Relaxed structures: amorphous Fe70B20Y10

A learned potential made each cell by melting and quenching, and DFT then relaxed it at 0 K.

A cell of the glass, with its volume free (20 B, 70 Fe and 10 Y atoms), relaxed in r2SCAN:
100
Lattice="10.7449 0 0 0 10.7449 0 0 0 10.7449" pbc="T T T"
Fe 6.811 8.582 0.069
B 5.073 4.902 0.194
Fe 10.45 0.808 0.395
B 3.615 2.082 0.37
Fe 10.205 6.963 0.378
Fe 7.895 1.91 0.523
Fe 3.15 4.201 0.503
Fe 2.154 0.589 0.644
B 8.78 5.397 0.636
Fe 1.221 2.886 0.739
Fe 0.117 4.864 1.176
B 8.315 7.074 1.247
Fe 6.701 5.857 1.372
Fe 9.094 9 1.397
Fe 2.463 9.249 1.554
B 8.884 0.385 1.72
B 0.476 8.204 1.725
Fe 5.016 8.21 1.785
Fe 6.884 10.595 1.753
Fe 4.419 0.198 1.95
Fe 4.352 5.823 2.039
Y 5.516 3.008 2.111
Fe 8.288 4.028 2.123
Fe 9.887 2.317 2.167
B 1.036 1.462 2.27
Fe 2.899 2.285 2.395
Fe 0.159 10.235 2.385
B 3.002 4.299 2.499
B 3.243 7.592 2.508
Fe 1.871 5.997 2.595
Fe 7.134 7.954 2.647
Fe 7.847 1.761 3.185
Fe 1.003 3.729 3.19
B 5.882 9.59 3.253
Y 9.786 6.514 3.491
Fe 2.215 0.152 3.553
Fe 1.513 8.187 3.61
B 4.018 1.237 3.744
Fe 3.924 9.271 3.731
Y 8.539 9.853 4.13
Fe 5.942 0.677 4.194
Fe 0.127 1.485 4.22
Y 6.335 5.386 4.312
Fe 3.805 6.809 4.254
Fe 3.458 4.418 4.469
B 4.599 2.524 4.77
Fe 0.462 9.861 4.85
Fe 2.555 2.284 4.88
Fe 1.628 5.953 5.119
Y 8.909 3.421 5.355
B 1.57 0.631 5.536
Fe 0.767 3.592 5.561
Fe 2.785 8.369 5.738
Fe 6.263 2.693 5.848
Fe 0.338 7.795 6.049
Y 5.773 8.327 6.043
Y 4.139 0.337 6.322
B 9.946 9.532 6.419
Fe 3.933 5.93 6.509
Fe 8.744 7.622 6.533
Fe 10.456 0.926 6.596
Y 7.752 0.326 6.898
Fe 10.571 5.583 6.917
Fe 4.184 3.28 6.998
Fe 1.433 9.841 7.031
Fe 1.885 1.823 7.167
Fe 2.073 4.462 7.253
Fe 2.081 6.936 7.725
Y 6.539 5.351 7.766
Fe 10.718 3.173 7.925
Fe 5.922 1.883 8.167
Fe 3.462 8.985 8.302
Fe 8.039 3.02 8.39
B 4.319 7.021 8.385
Fe 9.98 9.654 8.431
Fe 7.611 8.489 8.493
Fe 5.836 10.211 8.708
Fe 10.557 7.315 8.776
B 5.41 8.282 8.85
Fe 9.528 1.317 8.941
Fe 9.314 5.054 8.922
B 1.402 8.818 8.869
Fe 1.171 0.365 8.995
Fe 3.747 5.11 8.962
Fe 3.67 0.763 9.252
Fe 2.462 2.847 9.279
Fe 1.001 4.923 9.495
B 0.5 2.241 9.727
Fe 4.936 3.161 9.793
Fe 8.015 6.689 9.941
B 9.134 8.491 10.026
B 2.39 9.683 10.067
Fe 5.416 6.744 10.23
Fe 8.266 10.456 10.198
Fe 7.176 4.2 10.411
Fe 9.655 3.359 10.509
Fe 5.705 0.972 10.587
Fe 0.348 9.243 10.639
Fe 4.399 9.538 10.649
Y 2.483 7.078 10.656

A cell of the glass, with its volume free (20 B, 70 Fe and 10 Y atoms), relaxed in r2SCAN:
100
Lattice="10.7519 0 0 0 10.7519 0 0 0 10.7519" pbc="T T T"
Fe 10.636 6.205 0.047
Y 7.921 3.924 0.19
Fe 10.485 8.863 0.307
B 8.644 1.478 0.71
B 5.545 1.768 0.73
B 0.444 4.292 0.694
B 5.111 3.639 0.893
Fe 3.558 2.22 0.976
Fe 10.346 2.451 1.114
Fe 8.517 6.684 1.328
B 1.056 7.569 1.351
B 6.505 7.7 1.365
Fe 7.045 0.588 1.585
Fe 8.08 9.051 1.6
Y 3.93 7.387 1.66
Fe 6.015 5.378 1.799
Fe 1.602 5.634 1.777
Fe 1.719 9.494 1.774
Fe 9.995 0.167 1.943
Fe 1.585 3.276 2.21
Fe 3.691 4.51 2.243
Fe 4.413 0.44 2.267
Fe 9.938 4.582 2.336
B 10.627 6.557 2.26
Fe 1.692 0.909 2.583
Fe 5.904 9.305 2.621
Fe 8.197 2.627 2.707
Fe 10.176 8.548 2.653
Fe 5.36 2.834 2.82
B 7.877 5.202 2.758
B 3.268 2.202 3.006
Fe 6.902 7.141 3.247
Fe 1.542 7.691 3.47
Fe 10.273 2.154 3.702
Fe 6.486 1.121 3.818
Fe 9.247 6.579 3.766
Fe 3.243 9.532 3.829
Fe 0.577 10.16 4.145
Fe 5.939 5.057 4.191
B 6.934 3.186 4.284
Fe 3.798 6.202 4.349
B 5.286 10.279 4.309
Fe 3.456 3.695 4.37
Fe 8.751 4.346 4.47
Y 8.23 9.781 4.508
Fe 3.937 1.127 4.72
Y 1.091 5.193 4.677
Fe 1.634 2.018 4.765
Fe 5.349 8.11 4.813
Fe 10.497 7.99 5.161
Fe 8.195 2.094 5.518
Fe 5.389 2.809 5.619
Fe 7.483 6.995 5.551
Fe 2.663 7.83 5.702
B 4.299 4.734 5.843
Fe 10.31 0.933 5.89
Fe 6.242 0.606 6.119
Fe 10.411 3.362 6.091
Fe 4.332 9.84 6.068
Fe 7.061 4.394 6.224
Fe 9.593 5.912 6.309
B 10.128 9.646 6.421
Fe 2.709 3.217 6.618
Fe 5.396 6.335 6.623
Y 1.836 10.484 6.746
Fe 6.48 9.166 6.96
Fe 0.656 7.94 7.223
Fe 8.581 0.127 7.328
B 9.251 2.049 7.335
Fe 2.862 5.792 7.255
B 7.771 6.02 7.359
Fe 8.911 8.122 7.363
B 1.236 4.205 7.55
Fe 4.234 8.136 7.649
Fe 4.755 4.002 7.696
Fe 8.892 4.032 7.834
Fe 0.638 2.184 7.875
Fe 7.049 2.332 7.856
B 6.719 0.132 8.207
Y 4.258 1.192 8.167
Fe 0.369 5.862 8.199
Fe 6.747 7.463 8.414
Fe 10.266 9.73 8.636
Fe 6.613 4.903 8.662
B 7.74 9.494 8.682
Fe 8.846 6.034 9.112
Fe 4.61 6.311 9.135
B 10.319 7.631 9.138
Fe 9.374 1.848 9.387
Fe 10.601 3.919 9.537
Y 2.108 7.942 9.561
Fe 5.372 2.976 9.773
Fe 6.999 1.26 9.977
Y 2.685 4.263 9.957
Fe 8.487 8.129 10.01
Y 5.586 9.533 10.33
Y 1.279 0.715 10.392
Fe 8.771 10.456 10.424
B 5.43 4.89 10.51
Fe 6.537 6.562 10.521

A cell of the glass, with its volume free (20 B, 70 Fe and 10 Y atoms), relaxed in r2SCAN:
100
Lattice="10.72 0 0 0 10.72 0 0 0 10.72" pbc="T T T"
Fe 5.876 8.142 0.151
Fe 0.316 4.516 0.467
Fe 8.442 4.964 0.51
Fe 6.499 10.442 0.533
B 7.2 1.675 0.67
Fe 5.906 5.974 1.224
B 4.661 0.366 1.299
Fe 6.265 3.616 1.265
Fe 2.455 0.055 1.379
Fe 4.103 9.057 1.528
Fe 2.455 4.343 1.571
Y 0.434 1.884 1.701
Fe 3.749 2.27 1.67
Fe 1.649 8.546 1.707
Fe 10.306 9.839 1.689
Fe 8.565 2.842 1.768
B 9.805 4.953 2.128
Fe 8.213 0.343 2.181
Fe 1.068 6.314 2.217
B 5.489 7.8 2.253
Y 8.193 7.802 2.321
Fe 6.053 1.618 2.576
Fe 3.576 6.782 2.566
B 0.606 4.31 2.729
Fe 5.987 9.856 2.71
Fe 4.476 4.364 2.913
Fe 7.794 4.881 2.889
B 2.921 9.08 3.204
Fe 3.842 0.357 3.259
Fe 10.676 8.271 3.574
Fe 1.308 10.321 3.618
B 8.653 1.725 3.673
B 4.268 2.425 3.719
Fe 2.142 2.576 3.729
Fe 6.11 6.392 3.69
Fe 9.684 3.502 3.921
Fe 10.192 5.899 3.978
Fe 2.043 5.074 4.055
Fe 4.655 8.326 4.165
Fe 9.29 10.329 4.324
Fe 2.068 7.598 4.522
B 5.246 10.235 4.628
Fe 6.998 0.667 4.707
Fe 0.155 1.317 4.825
Fe 6.997 8.971 4.781
Fe 4.141 5.97 4.914
Y 6.349 3.548 5.117
Fe 3.183 9.889 5.239
Fe 8.219 5.743 5.329
Fe 4.587 1.298 5.384
Fe 3.427 3.615 5.451
Fe 9.094 8.128 5.488
Fe 8.772 2.003 5.774
Fe 0.765 9.364 5.806
Fe 0.251 6.835 6.112
Fe 6.199 6.951 6.12
Y 0.269 3.844 6.432
Fe 2.314 5.67 6.514
Fe 5.601 9.791 6.575
B 7.483 8.524 6.78
Fe 7.874 10.644 6.909
Fe 10.215 0.229 6.995
Y 2.267 1.158 7.05
B 4.365 2.789 7.07
Fe 4.576 5.12 7.127
Y 3.699 7.872 7.141
B 6.692 5.277 7.24
Fe 8.222 3.897 7.295
B 7.41 2.096 7.548
Fe 5.598 1.199 7.56
Fe 8.24 6.622 7.656
Fe 1.058 8.014 7.985
Fe 9.406 8.655 7.989
B 10.217 6.581 8.068
Fe 2.903 3.84 8.261
Fe 9.359 1.974 8.426
Fe 5.915 3.558 8.396
Fe 1.142 5.513 8.645
Fe 6.807 8.997 8.691
B 4.186 2.241 8.754
B 8.969 10.594 8.786
B 7.503 5.042 8.892
Fe 5.775 6.393 8.905
Fe 9.587 4.77 9.021
Fe 7.153 0.793 9.24
Fe 0.717 2.968 9.274
Y 4.184 10.204 9.502
Y 0.712 10.399 9.724
Fe 7.676 3.084 9.891
Fe 7.758 6.957 10.034
B 2.138 4.216 10.169
B 6.435 4.859 10.238
Fe 2.708 2.081 10.255
B 9.662 3.076 10.399
Fe 4.371 4.106 10.382
Y 3.056 6.733 10.397
Fe 5.304 1.875 10.537
Fe 8.538 9.368 10.473
Y 10.449 7.245 10.621
Fe 9.051 1.007 10.705

A cell of the glass, with its volume free (20 B, 70 Fe and 10 Y atoms), relaxed in r2SCAN:
100
Lattice="10.7429 0 0 0 10.7429 0 0 0 10.7429" pbc="T T T"
Fe 9.387 8.815 0.037
Y 0.104 0.803 0.122
Fe 3.397 6.573 0.069
Fe 6.217 0.033 0.206
Fe 7.297 7.161 0.436
Fe 2.702 1.834 0.567
Fe 1.121 5.375 0.599
B 0.639 9.055 0.694
B 7.459 9.247 0.68
B 9.937 4.737 0.819
Fe 4.987 2.219 0.943
Fe 7.967 4.971 0.997
B 5.255 6.964 1.028
B 3.849 8.361 1.183
Fe 4.092 10.508 1.167
B 7.065 1.651 1.285
Fe 8.911 2.745 1.267
Fe 0.641 3.239 1.443
Fe 8.38 0.088 1.703
B 6.838 3.337 1.733
Fe 5.172 4.774 1.662
Fe 10.119 6.876 1.681
Fe 1.854 7.608 1.725
B 2.989 5.385 1.775
Fe 5.836 8.777 1.84
Fe 1.85 10.224 1.994
Fe 3.03 3.393 2.349
B 1.618 1.611 2.362
B 8.252 6.325 2.447
Fe 10.326 9.497 2.405
Fe 8.176 8.426 2.479
Fe 3.953 6.957 2.698
Fe 5.971 0.256 2.838
Fe 9.974 4.648 2.894
Fe 10.229 1.488 2.95
Fe 6.318 6.68 3.091
Fe 3.551 1.11 3.207
Fe 5.473 2.65 3.2
Fe 1.488 5.523 3.233
Fe 3.798 9.248 3.157
Fe 7.853 2.04 3.394
Fe 7.34 4.511 3.384
Fe 1.233 2.996 3.991
Fe 1.327 0.45 4.107
Y 1.332 8.379 4.356
Y 4.283 4.81 4.494
Fe 6.138 8.765 4.466
B 0.37 4.851 4.835
Y 9.036 6.688 4.843
Y 8.613 10.321 4.753
B 6.656 3.074 4.862
Fe 9.269 3.521 4.894
Fe 6.027 1.115 5.145
Fe 4.093 7.563 5.158
Fe 4.226 10.219 5.203
Fe 3.503 2.216 5.365
Fe 7.005 4.757 5.824
Fe 1.822 3.909 6.088
Fe 1.812 6.284 6.132
Fe 6.309 6.916 6.075
B 6.261 10.049 6.077
Fe 2.282 0.448 6.25
Y 10.546 1.549 6.505
Fe 7.8 2.392 6.522
Fe 2.876 8.898 6.74
Fe 5.409 2.867 6.781
B 8.694 4.252 6.828
Fe 10.593 5.007 6.806
Fe 7.814 8.626 7.027
Fe 4.475 0.53 7.338
Fe 5.307 8.733 7.322
Fe 7.118 0.344 7.602
Y 10.722 8.059 7.563
Y 4.23 5.49 7.678
Fe 8.516 6.117 7.72
Fe 6.878 4.361 8.127
B 6.871 2.333 8.444
Y 2.303 2.572 8.43
Fe 1.818 10.349 8.438
B 3.814 9.548 8.649
Fe 9.429 10.369 8.572
Fe 1.45 5.615 8.748
Fe 6.592 7.043 8.66
Fe 2.881 7.649 8.7
B 5.523 10.167 8.947
B 5.838 1.144 9.142
Fe 4.838 2.976 9.309
Y 9.638 3.641 9.256
Fe 7.432 9.214 9.32
Fe 3.914 0.562 9.741
B 7.618 5.46 9.729
B 0.406 9.379 9.726
Fe 8.041 1.15 9.917
Fe 9.481 6.393 10.022
Fe 5 8.426 10.097
Fe 5.578 5.508 10.21
Fe 0.854 7.423 10.188
Fe 6.888 3.309 10.373
Fe 2.524 9.26 10.5
Fe 3.148 4.198 10.635
